Relaxed crystal structures

LiFe4RuO8 (C2/m), relaxed in r2SCAN+U:
{"group": "C2/m", "cell": {"a": 10.205, "b": 5.926, "c": 5.903, "beta": 124.93}, "sites": [["Li", "2d", 0, 0.5, 0.5], ["Ru", "2b", 0, 0.5, 0], ["Fe", "4e", 0.25, 0.25, 0], ["Fe", "4i", 0.8748, 0, 0.6374], ["O", "4i", 0.2504, 0, 0.7593], ["O", "4i", 0.2525, 0, 0.2296], ["O", "8j", 0.0078, 0.2583, 0.7678]]}

LiMnFe4O8 (C2/m), relaxed in r2SCAN+U:
{"group": "C2/m", "cell": {"a": 10.394, "b": 5.85, "c": 5.812, "beta": 124.86}, "sites": [["Li", "2d", 0, 0.5, 0.5], ["Mn", "2b", 0, 0.5, 0], ["Fe", "4e", 0.25, 0.25, 0], ["Fe", "4i", 0.8835, 0, 0.6458], ["O", "4i", 0.241, 0, 0.7507], ["O", "4i", 0.2507, 0, 0.2358], ["O", "8j", 0.0133, 0.2657, 0.7797]]}

MgFe4TiO8 (C2/m), relaxed in r2SCAN+U:
{"group": "C2/m", "cell": {"a": 10.418, "b": 5.914, "c": 6.001, "beta": 125.4}, "sites": [["Mg", "2d", 0, 0.5, 0.5], ["Ti", "2b", 0, 0.5, 0], ["Fe", "4e", 0.25, 0.25, 0], ["Fe", "4i", 0.8689, 0, 0.6307], ["O", "4i", 0.265, 0, 0.7577], ["O", "4i", 0.2564, 0, 0.238], ["O", "8j", -0.0018, 0.2674, 0.7603]]}

BaAgFe4O8 (C2/m), relaxed in r2SCAN+U:
{"group": "C2/m", "cell": {"a": 5.592, "b": 9.209, "c": 7.503, "beta": 95.42}, "sites": [["Ba", "2a", 0, 0, 0], ["Ag", "2c", 0, 0, 0.5], ["Fe", "8j", 0.0215, 0.3312, 0.2466], ["O", "4g", 0, 0.3172, 0], ["O", "4i", 0.3607, 0, 0.2937], ["O", "8j", -0.1441, 0.1633, 0.3116]]}

LiFe4PdO8 (C2/m), relaxed in r2SCAN+U:
{"group": "C2/m", "cell": {"a": 10.434, "b": 5.912, "c": 5.838, "beta": 124.66}, "sites": [["Li", "2d", 0, 0.5, 0.5], ["Pd", "2b", 0, 0.5, 0], ["Fe", "4e", 0.25, 0.25, 0], ["Fe", "4i", 0.8824, 0, 0.6456], ["O", "4i", 0.2381, 0, 0.7482], ["O", "4i", 0.2503, 0, 0.2339], ["O", "8j", 0.015, 0.2577, 0.772]]}

KFe4RuO8 (P-31m), relaxed in r2SCAN+U:
{"group": "P-31m", "cell": {"a": 5.29, "c": 7.116}, "sites": [["K", "1a", 0, 0, 0], ["Ru", "1b", 0, 0, 0.5], ["Fe", "4h", "1/3", "2/3", 0.255], ["O", "2c", "1/3", "2/3", 0], ["O", "6k", 0.3142, 0, 0.3329]]}

LiNiFe4O8 (C2/m), relaxed in r2SCAN+U:
{"group": "C2/m", "cell": {"a": 10.247, "b": 5.832, "c": 5.81, "beta": 125}, "sites": [["Li", "2d", 0, 0.5, 0.5], ["Ni", "2b", 0, 0.5, 0], ["Fe", "4e", 0.25, 0.25, 0], ["Fe", "4i", 0.8807, 0, 0.6447], ["O", "4i", 0.2448, 0, 0.753], ["O", "4i", 0.2529, 0, 0.2355], ["O", "8j", 0.012, 0.2673, 0.7807]]}

MgFe4MoO8 (P-1), relaxed in r2SCAN+U:
{"group": "P-1", "cell": {"a": 5.976, "b": 6.002, "c": 6.008, "alpha": 90.56, "beta": 119.7, "gamma": 119.15}, "sites": [["Mg", "1a", 0, 0, 0], ["Fe", "1c", 0, 0.5, 0], ["Fe", "1e", 0.5, 0.5, 0], ["Fe", "2i", 0.2329, 0.8679, 0.6049], ["Mo", "1h", 0.5, 0.5, 0.5], ["O", "2i", 0.0141, 0.2511, 0.2564], ["O", "2i", 0.0245, 0.266, 0.7785], ["O", "2i", 0.4922, 0.2534, 0.7295], ["O", "2i", 0.4917, 0.254, 0.2607]]}

Fe4GaMoO8 (Cm), relaxed in r2SCAN+U:
{"group": "Cm", "cell": {"a": 10.498, "b": 5.98, "c": 6.043, "beta": 125.14}, "sites": [["Fe", "2a", 0, 0, 0], ["Fe", "2a", 0.3657, 0, 0.6037], ["Fe", "4b", 0.1161, 0.2494, 0.6039], ["Ga", "2a", 0.7324, 0, 0.2089], ["Mo", "2a", 0.3654, 0, 0.1023], ["O", "2a", 0.1239, 0, 0.8673], ["O", "2a", 0.1271, 0, 0.3818], ["O", "2a", 0.6066, 0, 0.8306], ["O", "2a", 0.6104, 0, 0.341], ["O", "4b", 0.3612, 0.2459, 0.3346], ["O", "4b", 0.3687, 0.2411, 0.8719]]}

MgFe4MoO8 (C2/m), relaxed in r2SCAN+U:
{"group": "C2/m", "cell": {"a": 10.47, "b": 5.935, "c": 6.047, "beta": 124.75}, "sites": [["Mg", "2d", 0, 0.5, 0.5], ["Mo", "2b", 0, 0.5, 0], ["Fe", "4e", 0.25, 0.25, 0], ["Fe", "4i", 0.8659, 0, 0.6279], ["O", "4i", 0.2594, 0, 0.751], ["O", "4i", 0.2582, 0, 0.2371], ["O", "8j", -0.0034, 0.2643, 0.7543]]}
